Relaxed crystal structures

MnGeCl4 (Fdd2), relaxed in r2SCAN+U:
{"group": "Fdd2", "cell": {"a": 11.929, "b": 12.567, "c": 7.774}, "sites": [["Mn", "8a", 0, 0, 0], ["Ge", "8a", 0, 0, 0.4994], ["Cl", "16b", 0.1346, 0.1646, 0.0136], ["Cl", "16b", 0.1351, 0.1692, 0.4922]]}
